Relaxed structures: P63/mmc Be(0001) on Fm-3m HfN(100)

12 cells of Be(0001) on 5 of HfN(100), with [11-20] along [001]; the film is strained by −0.2% and −4.0% in the plane and +0.0% along its normal. The learned potential PET-MAD placed the film on the substrate, for up to three pairs of terminations. DFT then relaxed up to 6 Å on each side of the interface, with the rest of the substrate held and the rest of the film rigid, and the same atoms of each slab alone.

The interface (Be72Hf30N30), relaxed in r2SCAN+rVV10:
132
Lattice="3.192 3.192 0 -9.5759 6.3839 0 0 0 38.4" pbc="T T F"
N -3.185 3.192 7.688
N 0.007 3.192 7.688
N -9.569 6.384 7.688
N -6.377 6.384 7.688
N -3.185 6.384 7.688
Hf -1.591 1.596 7.889
Hf -4.783 4.788 7.889
Hf -1.591 4.788 7.889
Hf -7.975 7.98 7.889
Hf -4.783 7.98 7.889
N -1.592 1.595 10.027
Hf -3.19 3.191 10.049
Hf 0.002 3.191 10.049
N -4.784 4.787 10.027
N -1.592 4.787 10.027
Hf -9.574 6.383 10.049
Hf -6.382 6.383 10.049
Hf -3.19 6.383 10.049
N -7.976 7.979 10.027
N -4.784 7.979 10.027
N 0 0 12.3
Hf -1.596 1.596 12.3
Hf 1.596 1.596 12.3
N -3.192 3.192 12.3
N 0 3.192 12.3
Hf -4.788 4.788 12.3
Hf -1.596 4.788 12.3
N -6.384 6.384 12.3
N -3.192 6.384 12.3
Hf -4.788 7.98 12.3
N -1.597 1.596 14.526
N -4.789 4.787 14.51
N -1.593 4.783 14.533
N -7.979 7.977 14.527
N -4.793 7.984 14.535
Hf -0.002 0.002 14.571
Hf -3.19 3.189 14.565
Hf 0.002 3.188 14.575
Hf -6.387 6.386 14.565
Hf -3.193 6.384 14.573
Hf -1.597 1.594 16.826
Hf -4.79 4.787 16.79
Hf -1.59 4.78 16.812
Hf -7.979 7.976 16.828
Hf -4.799 7.989 16.816
N -3.192 3.189 16.91
N -0.003 3.193 16.904
N -6.388 6.385 16.911
N -3.193 6.382 16.852
N -6.384 9.573 16.909
N -1.605 1.601 18.947
N -4.788 4.785 18.889
N -1.613 4.801 19.037
N -7.976 7.973 18.951
N -4.775 7.965 19.043
Hf -3.192 6.38 19.094
Hf -3.195 3.191 19.337
Hf -0.001 3.191 19.262
Hf 3.19 3.189 19.318
Hf -6.389 6.386 19.338
Be -1.751 4.938 20.853
Be -4.618 7.806 20.851
Be -5.569 3.933 21.634
Be -3.941 5.566 21.634
Be 0.804 2.381 21.75
Be -1.307 2.921 21.735
Be 0.264 4.492 21.735
Be -0.763 0.756 21.774
Be -3.426 3.42 21.824
Be -6.111 6.106 21.828
Be -8.21 6.606 21.753
Be -6.612 8.203 21.751
Be -1.712 1.707 23.525
Be -4.364 4.357 23.518
Be -2.78 5.963 23.547
Be 0.437 1.155 23.581
Be 2.032 2.748 23.58
Be -0.12 3.304 23.57
Be -2.235 3.839 23.59
Be -6.485 4.873 23.581
Be -0.655 5.422 23.588
Be -4.88 6.474 23.583
Be -6.99 6.983 23.584
Be -5.412 8.595 23.578
Be -1.85 5.04 25.332
Be -4.492 7.678 25.334
Be -0.775 0.768 25.367
Be 0.807 2.378 25.367
Be -1.315 2.903 25.365
Be -3.435 3.429 25.387
Be -5.559 3.971 25.372
Be 0.28 4.503 25.365
Be -3.974 5.551 25.373
Be -6.097 6.089 25.391
Be -8.225 6.627 25.371
Be -6.634 8.216 25.372
Be 0.429 1.165 27.164
Be -1.699 1.698 27.164
Be 2.025 2.761 27.164
Be -0.103 3.293 27.164
Be -2.231 3.825 27.164
Be -4.359 4.357 27.164
Be -6.487 4.889 27.164
Be -0.635 5.421 27.164
Be -2.763 5.953 27.164
Be -4.891 6.485 27.164
Be -7.019 7.017 27.164
Be -5.423 8.613 27.164
Be -0.787 0.783 28.949
Be 0.809 2.379 28.949
Be -1.319 2.911 28.949
Be -3.447 3.443 28.949
Be -5.575 3.975 28.949
Be 0.277 4.507 28.949
Be -1.851 5.039 28.949
Be -3.979 5.571 28.949
Be -6.107 6.103 28.949
Be -8.235 6.635 28.949
Be -4.511 7.699 28.949
Be -6.639 8.231 28.949
Be 0.427 1.165 30.786
Be -1.701 1.697 30.786
Be 2.023 2.761 30.786
Be -0.105 3.293 30.786
Be -2.233 3.825 30.786
Be -4.361 4.357 30.786
Be -6.489 4.889 30.786
Be -0.637 5.421 30.786
Be -2.765 5.953 30.786
Be -4.893 6.485 30.786
Be -7.021 7.017 30.786
Be -5.425 8.613 30.786

The strained slab of P63/mmc Be(0001) alone (Be72), relaxed in r2SCAN+rVV10:
72
Lattice="3.192 3.192 0 -9.5759 6.3839 0 0 0 22.4" pbc="T T F"
Be -0.765 0.741 6.635
Be 0.831 2.337 6.635
Be -1.297 2.869 6.635
Be -3.425 3.401 6.635
Be -5.553 3.933 6.635
Be 0.299 4.465 6.635
Be -1.829 4.997 6.635
Be -3.957 5.529 6.635
Be -6.085 6.061 6.635
Be -8.213 6.593 6.635
Be -4.489 7.657 6.635
Be -6.617 8.189 6.635
Be 0.437 1.14 8.486
Be -1.691 1.672 8.486
Be 2.033 2.736 8.486
Be -0.095 3.268 8.486
Be -2.223 3.8 8.486
Be -4.351 4.332 8.486
Be -6.479 4.864 8.486
Be -0.627 5.396 8.486
Be -2.755 5.928 8.486
Be -4.883 6.46 8.486
Be -7.011 6.992 8.486
Be -5.415 8.588 8.486
Be -0.764 0.744 10.287
Be 0.832 2.34 10.287
Be -1.296 2.872 10.287
Be -3.424 3.404 10.287
Be -5.552 3.935 10.287
Be 0.3 4.468 10.287
Be -1.828 5 10.287
Be -3.956 5.532 10.287
Be -6.084 6.064 10.287
Be -8.212 6.595 10.287
Be -4.488 7.66 10.287
Be -6.616 8.191 10.287
Be 0.434 1.151 12.087
Be -1.694 1.683 12.087
Be 2.03 2.747 12.087
Be -0.098 3.279 12.087
Be -2.226 3.811 12.087
Be -4.354 4.343 12.087
Be -6.482 4.875 12.087
Be -0.63 5.407 12.087
Be -2.758 5.939 12.087
Be -4.886 6.471 12.087
Be -7.014 7.003 12.087
Be -5.418 8.599 12.087
Be -0.782 0.768 13.871
Be 0.814 2.364 13.871
Be -1.314 2.896 13.871
Be -3.442 3.428 13.871
Be -5.57 3.96 13.871
Be 0.282 4.492 13.871
Be -1.846 5.024 13.871
Be -3.974 5.556 13.871
Be -6.102 6.088 13.871
Be -8.23 6.62 13.871
Be -4.506 7.684 13.871
Be -6.634 8.216 13.871
Be 0.432 1.151 15.709
Be -1.696 1.683 15.709
Be 2.028 2.747 15.709
Be -0.1 3.279 15.709
Be -2.228 3.811 15.709
Be -4.356 4.343 15.709
Be -6.484 4.875 15.709
Be -0.632 5.407 15.709
Be -2.76 5.939 15.709
Be -4.888 6.471 15.709
Be -7.016 7.003 15.709
Be -5.42 8.599 15.709
